Relaxed crystal structures

W2TcIr (Pmm2), relaxed in r2SCAN:
{"group": "Pmm2", "cell": {"a": 2.783, "b": 4.496, "c": 4.802}, "sites": [["W", "1a", 0, 0, 0], ["W", "1b", 0, 0.5, 0.3574], ["Ir", "1c", 0.5, 0, 0.5023], ["Tc", "1d", 0.5, 0.5, 0.8637]]}

W3Tc (Pm-3n), relaxed in r2SCAN:
{"group": "Pm-3n", "cell": {"a": 5.002}, "sites": [["Tc", "2a", 0, 0, 0], ["W", "6c", 0.25, 0, 0.5]]}

TiW5Tc2 (Pn-3m), relaxed in r2SCAN:
{"group": "Pn-3m", "origin": 1, "cell": {"a": 6.273}, "sites": [["Ti", "2a", 0, 0, 0], ["Tc", "4b", 0.25, 0.25, 0.25], ["W", "4c", 0.75, 0.75, 0.75], ["W", "6d", 0, 0.5, 0.5]]}

Zr4Re5Tc3 (P-6m2), relaxed in r2SCAN:
{"group": "P-6m2", "cell": {"a": 5.263, "c": 8.623}, "sites": [["Zr", "2h", "1/3", "2/3", 0.1908], ["Zr", "2i", "2/3", "1/3", 0.3123], ["Re", "2g", 0, 0, 0.246], ["Tc", "3j", 0.8272, 0.1728, 0], ["Re", "3k", 0.1708, 0.8292, 0.5]]}
